Relaxed structures: Im-3m Li(111) on P4/mbm Ta3B2(110)

4 cells of Li(111) on 3 of Ta3B2(110), with [1-21] along [1-10]; the film is strained by +2.5% and +0.1% in the plane and −0.4% along its normal. The learned potential PET-MAD placed the film on the substrate, for up to three pairs of terminations. DFT then relaxed up to 6 Å on each side of the interface, with the rest of the substrate held and the rest of the film rigid, and the same atoms of each slab alone.

The interface (B36Li48Ta54), relaxed in r2SCAN+rVV10:
138
Lattice="0 8.7244 0 -9.8406 0 0 0 0 38.4" pbc="T T F"
Ta -8.202 2.186 7.534
Ta -4.921 2.186 7.534
Ta -1.641 2.186 7.534
Ta -6.562 0 7.901
Ta -3.282 0 7.901
Ta -0.001 0 7.901
Ta -6.562 4.37 7.902
Ta -3.282 4.37 7.902
Ta -0.002 4.37 7.902
Ta -8.201 6.544 8.73
Ta -4.921 6.544 8.73
Ta -1.641 6.544 8.73
B -6.562 2.182 9.235
B -3.282 2.182 9.235
B -0.002 2.182 9.235
Ta -8.2 0.629 10.17
Ta -4.92 0.629 10.17
Ta -1.64 0.629 10.17
Ta -8.201 3.734 10.173
Ta -4.921 3.734 10.173
Ta -1.641 3.734 10.173
B -6.562 5.582 10.159
B -3.282 5.582 10.159
B -0.002 5.582 10.159
B -6.561 7.502 10.159
B -3.281 7.502 10.159
B -0.001 7.502 10.159
B -6.561 2.181 11.123
B -3.281 2.181 11.123
B -0.001 2.181 11.123
Ta -8.201 6.543 11.742
Ta -4.921 6.543 11.742
Ta -1.641 6.543 11.742
Ta -6.56 8.723 12.349
Ta -3.28 8.723 12.349
Ta 0.001 8.723 12.349
Ta -6.561 4.364 12.35
Ta -3.28 4.364 12.35
Ta 0 4.364 12.35
Ta -8.2 2.181 12.986
Ta -4.92 2.181 12.986
Ta -1.64 2.181 12.986
B -6.56 6.543 13.586
B -3.28 6.543 13.586
B 0 6.543 13.586
B -6.56 1.231 14.532
B -3.28 1.231 14.532
B 0.001 1.232 14.531
B -6.56 3.131 14.531
B -3.28 3.13 14.531
B 0 3.13 14.531
Ta -8.201 5.002 14.53
Ta -4.92 5.003 14.529
Ta -1.64 5.003 14.53
Ta -8.201 8.085 14.53
Ta -4.921 8.085 14.531
Ta -1.64 8.086 14.53
B -6.561 6.545 15.484
B -3.281 6.545 15.485
B -0.001 6.544 15.485
Ta -8.198 2.182 16.086
Ta -4.92 2.182 16.088
Ta -1.64 2.181 16.084
Ta -6.558 0.012 16.725
Ta -3.283 0.011 16.724
Ta 0.001 0.012 16.721
Ta -6.561 4.353 16.72
Ta -3.28 4.353 16.719
Ta 0.001 4.351 16.72
Ta -4.923 6.546 17.345
Ta -8.203 6.545 17.352
Ta -1.641 6.545 17.354
B -6.559 2.184 17.902
B -3.281 2.182 17.898
B 0.001 2.18 17.899
B -6.563 5.647 18.832
B -3.287 5.646 18.831
B 0 5.643 18.827
B -6.566 7.442 18.838
B -3.286 7.445 18.837
B 0 7.449 18.833
Ta -8.191 0.649 18.902
Ta -1.644 0.645 18.905
Ta -4.924 0.656 18.924
Ta -8.197 3.716 18.904
Ta -4.919 3.72 18.896
Ta -1.638 3.718 18.897
B -9.832 2.177 19.666
B -6.554 2.195 19.676
B -3.275 2.193 19.665
Li -4.934 6.542 20.139
Li -1.635 6.526 20.143
Li -8.221 6.539 20.154
Li -6.535 4.528 21.082
Li -3.265 4.526 21.113
Li -0.009 8.591 21.094
Li -9.834 4.45 21.194
Li -3.288 8.446 21.151
Li -6.592 8.473 21.259
Li -1.592 2.242 21.357
Li -8.183 2.193 21.474
Li -4.84 2.214 21.495
Li -1.105 6.645 22.934
Li -8.147 6.012 23.058
Li -4.675 6.088 23.146
Li -2.087 0.771 23.472
Li -8.905 0.196 23.841
Li -5.084 0.229 23.842
Li -2.22 4.152 23.791
Li -6.762 3.651 23.855
Li -9.576 3.038 24.565
Li -4.381 2.854 24.959
Li -6.932 7.143 25.235
Li -2.388 7.22 25.22
Li -7.064 1.394 26.045
Li -2.144 1.394 26.045
Li -9.524 5.757 26.045
Li -4.604 5.757 26.045
Li -7.059 4.292 26.915
Li -2.139 4.292 26.915
Li -9.52 8.654 26.915
Li -4.599 8.654 26.915
Li -9.518 2.831 28.037
Li -4.598 2.831 28.037
Li -7.058 7.194 28.037
Li -2.137 7.194 28.037
Li -7.059 1.369 29.074
Li -2.138 1.369 29.074
Li -9.519 5.731 29.074
Li -4.598 5.731 29.074
Li -7.057 4.263 29.726
Li -2.136 4.263 29.726
Li -9.517 8.625 29.726
Li -4.596 8.625 29.726
Li -9.516 2.786 31.024
Li -4.596 2.786 31.024
Li -7.056 7.148 31.024
Li -2.135 7.148 31.024

The strained slab of Im-3m Li(111) alone (Li48), relaxed in r2SCAN+rVV10:
48
Lattice="0 8.7244 0 -9.8406 0 0 0 0 25.6" pbc="T T F"
Li -7.098 1.561 7.183
Li -2.162 1.567 7.183
Li -9.55 5.939 7.183
Li -4.631 5.938 7.183
Li -9.551 0.091 8.423
Li -4.628 0.098 8.413
Li -7.09 4.452 8.41
Li -2.169 4.456 8.411
Li -9.55 2.987 9.107
Li -4.628 2.988 9.105
Li -7.086 7.347 9.106
Li -2.171 7.348 9.106
Li -7.086 1.518 10.21
Li -2.165 1.517 10.211
Li -9.546 5.88 10.21
Li -4.625 5.879 10.21
Li -9.542 0.032 11.273
Li -4.623 0.032 11.268
Li -7.083 4.395 11.267
Li -2.162 4.394 11.268
Li -9.539 2.92 12.187
Li -4.619 2.92 12.186
Li -7.079 7.282 12.187
Li -2.159 7.282 12.186
Li -7.077 1.453 13.322
Li -2.156 1.453 13.322
Li -9.537 5.815 13.322
Li -4.616 5.815 13.322
Li -7.072 4.351 14.192
Li -2.151 4.351 14.192
Li -9.532 8.713 14.192
Li -4.612 8.713 14.192
Li -9.53 2.89 15.314
Li -4.61 2.89 15.314
Li -7.07 7.252 15.314
Li -2.15 7.252 15.314
Li -7.071 1.428 16.351
Li -2.15 1.428 16.351
Li -9.531 5.79 16.351
Li -4.611 5.79 16.351
Li -7.069 4.321 17.003
Li -2.149 4.321 17.003
Li -9.529 8.683 17.003
Li -4.609 8.683 17.003
Li -9.528 2.845 18.301
Li -4.608 2.845 18.301
Li -7.068 7.207 18.301
Li -2.148 7.207 18.301

The interface (B36Li48Ta54), relaxed in r2SCAN+rVV10:
138
Lattice="0 8.7244 0 -9.8406 0 0 0 0 38.4" pbc="T T F"
Ta -6.563 4.315 7.339
Ta -3.283 4.315 7.339
Ta -0.003 4.315 7.339
Ta -8.204 6.47 8.016
Ta -4.924 6.47 8.016
Ta -1.644 6.47 8.016
B -6.56 2.276 8.661
B -3.28 2.276 8.661
B 0 2.276 8.661
Ta -8.199 0.719 9.335
Ta -4.919 0.719 9.335
Ta -1.638 0.719 9.335
B -6.563 5.585 9.418
B -3.283 5.585 9.418
B -0.003 5.585 9.418
B -6.562 7.486 9.428
B -3.281 7.486 9.428
B -0.001 7.486 9.428
Ta -8.199 3.757 9.459
Ta -4.919 3.757 9.459
Ta -1.639 3.757 9.459
B -6.561 2.16 10.425
B -3.281 2.16 10.425
B -0.001 2.16 10.425
Ta -8.201 6.538 10.962
Ta -4.921 6.538 10.962
Ta -1.641 6.538 10.962
Ta -6.56 0.003 11.544
Ta -3.279 0.003 11.544
Ta 0.001 0.003 11.544
Ta -6.561 4.367 11.615
Ta -3.28 4.367 11.615
Ta 0 4.367 11.615
Ta -8.201 2.171 12.236
Ta -4.921 2.171 12.236
Ta -1.641 2.171 12.236
B -6.56 6.543 12.822
B -3.28 6.543 12.822
B 0 6.543 12.822
B -6.56 1.234 13.77
B -3.28 1.234 13.77
B 0 1.234 13.77
B -6.56 3.129 13.77
B -3.28 3.129 13.77
B 0 3.129 13.77
Ta -8.2 4.996 13.77
Ta -4.92 4.996 13.77
Ta -1.64 4.996 13.77
Ta -8.2 8.091 13.77
Ta -4.92 8.091 13.77
Ta -1.64 8.091 13.77
B -6.559 6.547 14.711
B -3.281 6.547 14.712
B 0 6.548 14.709
Ta -8.199 2.177 15.311
Ta -4.919 2.18 15.313
Ta -1.641 2.179 15.311
Ta 0 0 15.968
Ta -6.556 4.362 15.955
Ta -3.281 4.362 15.957
Ta 0 4.365 15.951
Ta -6.557 8.723 15.973
Ta -3.281 8.724 15.972
Ta -8.2 6.537 16.553
Ta -4.918 6.535 16.564
Ta -1.639 6.537 16.557
B -6.557 2.182 17.163
B -3.281 2.187 17.165
B 0 2.181 17.154
Ta -8.201 0.66 18.133
Ta -4.916 0.662 18.125
Ta -1.641 0.657 18.123
Ta -8.2 3.746 18.136
Ta -1.637 3.746 18.145
B -6.56 5.596 18.147
B -6.55 7.478 18.131
B -3.284 7.477 18.141
B -0.003 7.489 18.119
Ta -4.917 3.752 18.158
B -9.838 5.6 18.154
B -3.275 5.594 18.155
B -9.838 2.225 18.946
B -6.551 2.223 18.972
B -3.276 2.222 18.976
Ta -8.2 6.566 19.545
Ta -4.921 6.495 19.588
Ta -1.631 6.542 19.556
Ta -6.69 4.46 20.319
Ta -3.18 4.462 20.341
Li -3.292 0.134 20.366
Li -0.025 0.076 20.417
Li -6.533 0.175 20.384
Ta -9.817 4.46 20.375
Li -8.251 2.109 20.58
Li -1.542 2.11 20.562
Li -4.897 2.209 20.579
Li -6.707 6.956 22.004
Li -3.131 6.949 22.116
Li -9.791 6.727 22.168
Li -4.962 5.086 22.547
Li -2.948 2.283 22.695
Li -6.516 2.53 22.715
Li -8.429 0.274 23.053
Li -7.995 4.785 23.143
Li -1.777 4.821 23.118
Li -4.865 0.224 23.209
Li -9.772 2.735 23.261
Li -1.608 8.444 23.933
Li -4.502 3.434 24.501
Li -6.754 7.289 24.637
Li -4 6.392 25.135
Li -9.503 6.312 25.222
Li -6.926 1.805 25.389
Li -1.884 2.103 25.476
Li -9.268 0.457 26.294
Li -4.348 0.457 26.294
Li -6.808 4.819 26.294
Li -1.887 4.819 26.294
Li -9.263 3.355 27.164
Li -4.343 3.355 27.164
Li -6.803 7.717 27.164
Li -1.882 7.717 27.164
Li -6.801 1.894 28.286
Li -1.881 1.894 28.286
Li -9.261 6.256 28.286
Li -4.341 6.256 28.286
Li -9.262 0.432 29.323
Li -4.342 0.432 29.323
Li -6.802 4.794 29.323
Li -1.882 4.794 29.323
Li -9.26 3.325 29.975
Li -4.34 3.325 29.975
Li -6.8 7.687 29.975
Li -1.88 7.687 29.975
Li -6.799 1.849 31.274
Li -1.879 1.849 31.274
Li -9.259 6.211 31.274
Li -4.339 6.211 31.274

The interface (B36Li48Ta54), relaxed in r2SCAN+rVV10:
138
Lattice="0 8.7244 0 -9.8406 0 0 0 0 38.4" pbc="T T F"
B -9.838 2.179 7.346
B -6.558 2.179 7.346
B -3.278 2.179 7.346
Ta -8.2 0.662 7.973
Ta -4.92 0.662 7.973
Ta -1.639 0.662 7.973
Ta -8.202 3.697 7.973
Ta -4.922 3.697 7.973
Ta -1.642 3.697 7.973
B -6.561 5.609 8.167
B -3.281 5.609 8.167
B 0 5.609 8.167
B -6.561 7.479 8.17
B -3.281 7.479 8.17
B -0.001 7.479 8.17
B -6.562 2.179 9.069
B -3.282 2.179 9.069
B -0.002 2.179 9.069
Ta -8.2 6.543 9.505
Ta -4.92 6.543 9.505
Ta -1.64 6.543 9.505
Ta -6.56 0.013 10.19
Ta -3.28 0.013 10.19
Ta 0 0.013 10.19
Ta -6.56 4.348 10.19
Ta -3.28 4.348 10.19
Ta 0 4.348 10.19
Ta -8.201 2.181 10.842
Ta -4.92 2.181 10.842
Ta -1.64 2.181 10.842
B -6.561 6.544 11.439
B -3.281 6.544 11.439
B -0.001 6.544 11.439
B -6.56 1.234 12.38
B -3.28 1.234 12.38
B 0 1.234 12.38
B -6.56 3.129 12.38
B -3.28 3.129 12.38
B 0 3.129 12.38
Ta -8.2 4.996 12.38
Ta -4.92 4.996 12.38
Ta -1.64 4.996 12.38
Ta -8.2 8.091 12.38
Ta -4.92 8.091 12.38
Ta -1.64 8.091 12.38
B -6.56 6.543 13.327
B -3.28 6.543 13.327
B 0 6.543 13.327
Ta -8.2 2.181 13.927
Ta -4.92 2.181 13.927
Ta -1.64 2.181 13.927
Ta -6.561 4.365 14.567
Ta -3.28 4.365 14.566
Ta 0 4.365 14.566
Ta -6.562 8.723 14.568
Ta -3.281 8.722 14.565
Ta 0.001 8.723 14.568
Ta -8.202 6.546 15.175
Ta -4.92 6.543 15.173
Ta -1.64 6.544 15.176
B -6.562 2.181 15.8
B -3.281 2.184 15.798
B 0 2.182 15.8
Ta -4.92 0.635 16.749
Ta -1.642 0.637 16.748
Ta -8.203 3.728 16.75
Ta -4.92 3.729 16.749
B -3.281 7.502 16.747
Ta -8.203 0.635 16.754
Ta -1.639 3.732 16.751
B -6.562 5.582 16.751
B -3.281 5.579 16.753
B 0.001 5.584 16.754
B -6.563 7.512 16.755
B 0.001 7.508 16.756
B -6.558 2.18 17.689
B -3.282 2.187 17.68
B -0.004 2.18 17.688
Ta -8.197 6.54 18.171
Ta -4.925 6.546 18.159
Ta -1.642 6.547 18.165
Ta -6.56 0.005 19.03
Ta -0.022 0.015 19.038
Ta -6.547 4.363 19.002
Ta -3.278 4.371 19.045
Ta -0.007 4.37 19.013
Ta -3.278 8.718 18.994
Ta -8.207 2.192 19.401
Ta -4.898 2.183 19.407
Ta -1.659 2.191 19.401
Li -1.688 6.25 20.908
Li -6.592 6.53 20.858
Li -4.081 6.541 20.907
Li -9.108 6.708 20.892
Li -8.195 4.321 21.488
Li -1.986 0.067 21.63
Li -4.802 0.216 21.609
Li -9.78 1.689 21.732
Li -6.559 2.198 21.764
Li -7.877 0.017 21.948
Li -5.159 4.321 21.852
Li -1.07 4.054 22.01
Li -3.263 2.485 22.147
Li -5.723 7.166 23.521
Li -0.507 7.343 23.463
Li -8.297 2.782 23.73
Li -3.119 5.596 23.8
Li -8.097 5.745 23.983
Li -5.449 1.524 24.251
Li -1.119 1.603 24.291
Li -3.218 8.417 24.85
Li -5.671 4.37 25.039
Li -8.107 0.042 25.053
Li -0.702 4.457 25.143
Li -8.114 2.909 26.296
Li -3.194 2.909 26.296
Li -5.654 7.271 26.296
Li -0.734 7.271 26.296
Li -5.649 1.444 27.166
Li -0.729 1.444 27.166
Li -8.109 5.807 27.166
Li -3.189 5.807 27.166
Li -5.647 4.346 28.288
Li -0.727 4.346 28.288
Li -8.107 8.708 28.288
Li -3.187 8.708 28.288
Li -8.108 2.883 29.325
Li -3.188 2.883 29.325
Li -5.648 7.246 29.325
Li -0.728 7.246 29.325
Li -5.646 1.415 29.976
Li -0.726 1.415 29.976
Li -8.107 5.777 29.976
Li -3.186 5.777 29.976
Li -5.645 4.301 31.275
Li -0.725 4.301 31.275
Li -8.105 8.663 31.275
Li -3.185 8.663 31.275
